Relaxed structures from a DFT study of a vacancy of In in InGaAs2 (P-4m2)

They can include metastable forms and reference structures, such as a clean host or a free molecule. Learned potentials proposed many of the starting structures, and made any amorphous part.

A periodic cell (As108Ga54In53, charge -1, net moment 2 μB), relaxed in HSE06:
215
Lattice="12.459 -12.459 0 12.459 12.459 0 0 0 17.7673" pbc="T T T"
In 8.3 -8.298 0.012
In 12.459 -8.31 0.018
In 12.458 -4.153 0.008
In 16.612 -4.153 0.005
In 8.308 -4.15 0
In 0.012 -0.011 0.018
In 8.295 -0.011 0.018
In 12.456 0.002 0.013
In 16.612 0 0.006
In 20.769 0.002 0.013
In 8.306 4.148 0.018
In 4.153 4.152 0.01
In 12.465 4.161 0.012
In 8.307 8.306 0.008
In 12.458 8.309 0
As 12.468 -10.391 1.611
As 8.289 -6.216 1.602
As 12.45 -6.227 1.609
As 16.612 -6.227 1.604
As 4.153 -2.064 1.566
As 8.279 -2.091 1.613
As 12.448 -2.079 1.608
As 16.612 -2.078 1.603
As 20.777 -2.079 1.608
As 4.153 2.073 1.598
As 8.298 2.068 1.611
As 12.46 2.082 1.604
As 16.612 2.079 1.594
As 20.764 2.082 1.604
As 8.316 6.232 1.609
As 12.477 6.243 1.602
As 16.612 6.215 1.561
As 12.486 10.368 1.613
Ga 10.385 -10.387 2.971
Ga 6.198 -6.157 2.976
Ga 10.359 -6.222 2.97
Ga 14.532 -6.239 2.973
Ga 6.185 -2.15 2.996
Ga 10.356 -2.089 2.97
Ga 14.531 -2.079 2.971
Ga 18.694 -2.079 2.971
Ga 2.089 2.04 2.986
Ga 6.217 2.04 2.986
Ga 10.381 2.072 2.971
Ga 14.541 2.091 2.971
Ga 18.684 2.091 2.971
Ga 6.233 6.22 2.973
Ga 10.407 6.236 2.97
Ga 14.568 6.301 2.975
Ga 14.58 10.31 2.995
Ga 10.409 10.37 2.97
As 10.373 -8.304 4.334
As 14.537 -8.323 4.334
As 14.51 -4.157 4.34
As 18.714 -4.157 4.34
As 2.112 -0.044 4.341
As 6.195 -0.044 4.341
As 10.37 -0.006 4.335
As 14.534 0.007 4.331
As 18.69 0.007 4.331
As 22.855 -0.006 4.335
As 6.228 4.136 4.334
As 10.392 4.155 4.334
As 14.543 4.184 4.311
As 18.682 4.185 4.311
As 5.889 -4.169 4.413
As 10.277 -4.155 4.352
As 10.489 8.304 4.352
As 14.874 8.291 4.412
In 8.285 -8.287 5.921
In 12.455 -8.314 5.923
In 12.397 -4.151 5.916
In 16.612 -4.157 5.923
In 8.094 -4.137 5.891
In 0.028 -0.024 5.92
In 8.278 -0.024 5.92
In 12.451 0.005 5.92
In 16.612 0.044 5.925
In 20.773 0.005 5.92
In 4.153 4.091 5.933
In 8.31 4.145 5.923
In 12.48 4.172 5.921
In 16.612 4.286 5.912
In 8.369 8.308 5.916
In 12.671 8.321 5.892
In 4.153 -0.232 6.006
As 4.153 -2.488 7.375
As 12.468 -10.393 7.511
As 16.612 -6.254 7.502
As 8.284 -6.205 7.508
As 12.451 -6.228 7.51
As 8.252 -2.088 7.525
As 12.444 -2.075 7.513
As 16.612 -2.059 7.505
As 20.781 -2.075 7.512
As 4.153 1.979 7.492
As 8.298 2.066 7.511
As 12.46 2.087 7.51
As 20.765 2.087 7.51
As 16.612 2.155 7.497
As 8.314 6.231 7.51
As 12.482 6.254 7.509
As 16.612 6.388 7.512
As 12.513 10.371 7.525
Ga 2.202 -2.086 8.829
Ga 6.104 -2.086 8.829
Ga 10.389 -10.386 8.871
Ga 6.22 -6.181 8.893
Ga 10.368 -6.221 8.868
Ga 14.535 -6.234 8.874
Ga 10.348 -2.087 8.861
Ga 14.531 -2.076 8.872
Ga 18.694 -2.076 8.872
Ga 2.093 2.055 8.878
Ga 6.213 2.054 8.878
Ga 10.376 2.073 8.871
Ga 14.539 2.095 8.872
Ga 18.685 2.095 8.872
Ga 6.23 6.225 8.874
Ga 10.398 6.238 8.868
Ga 14.545 6.278 8.893
Ga 10.417 10.372 8.861
As 10.378 -8.303 10.236
As 14.538 -8.313 10.238
As 10.378 -4.153 10.248
As 14.537 -4.153 10.243
As 18.687 -4.153 10.243
As 2.089 -0.018 10.239
As 6.217 -0.018 10.239
As 10.374 -0.007 10.236
As 14.537 0.008 10.237
As 18.687 0.008 10.237
As 22.851 -0.007 10.236
As 6.228 4.146 10.238
As 10.388 4.156 10.236
As 14.548 4.17 10.243
As 18.677 4.17 10.243
As 10.387 8.306 10.248
As 6.24 -4.128 10.274
As 14.525 8.331 10.274
In 8.305 -8.297 11.835
In 12.458 -8.305 11.83
In 12.457 -4.151 11.837
In 16.612 -4.152 11.841
In 0.013 -0.004 11.827
In 4.153 0.01 11.841
In 8.293 -0.004 11.827
In 12.452 0.002 11.827
In 16.612 0.001 11.836
In 20.772 0.002 11.827
In 4.153 4.154 11.837
In 8.308 4.154 11.831
In 12.46 4.162 11.835
In 8.308 8.308 11.837
In 16.612 8.302 11.846
In 8.31 -4.148 11.855
In 16.612 4.157 11.85
In 12.456 8.311 11.855
As 12.458 -10.382 13.428
As 8.313 -6.231 13.443
As 12.462 -6.23 13.433
As 16.612 -6.228 13.438
As 4.153 -2.071 13.437
As 8.312 -2.067 13.443
As 12.461 -2.071 13.432
As 16.612 -2.074 13.436
As 20.763 -2.071 13.432
As 4.153 2.084 13.442
As 8.307 2.077 13.428
As 12.455 2.076 13.429
As 16.612 2.073 13.438
As 20.769 2.076 13.429
As 8.304 6.229 13.433
As 12.452 6.228 13.443
As 16.612 6.23 13.447
As 12.454 10.392 13.443
Ga 10.388 -10.384 14.807
Ga 14.531 -10.379 14.803
Ga 6.234 -6.234 14.807
Ga 10.389 -6.237 14.81
Ga 14.535 -6.233 14.807
Ga 2.078 -2.077 14.803
Ga 6.229 -2.077 14.803
Ga 10.385 -2.074 14.808
Ga 14.534 -2.078 14.805
Ga 18.69 -2.078 14.805
Ga 22.839 -2.074 14.808
Ga 6.234 2.08 14.803
Ga 10.377 2.074 14.807
Ga 14.529 2.068 14.801
Ga 18.695 2.068 14.801
Ga 6.23 6.226 14.807
Ga 10.377 6.222 14.81
Ga 14.532 6.225 14.807
As 10.384 -8.31 16.185
As 14.533 -8.305 16.182
As 6.233 -4.154 16.169
As 10.387 -4.154 16.173
As 14.535 -4.155 16.176
As 18.69 -4.155 16.176
As 2.071 0.004 16.168
As 6.235 0.004 16.168
As 10.379 -0.002 16.185
As 14.532 -0.005 16.179
As 18.692 -0.005 16.179
As 22.845 -0.001 16.185
As 10.381 4.149 16.185
As 14.529 4.143 16.167
As 18.695 4.143 16.167
As 6.233 4.154 16.182
As 10.378 8.305 16.173
As 14.533 8.305 16.169
In 4.153 -4.153 17.764
In 4.153 0.008 17.755
In 16.612 4.146 17.75
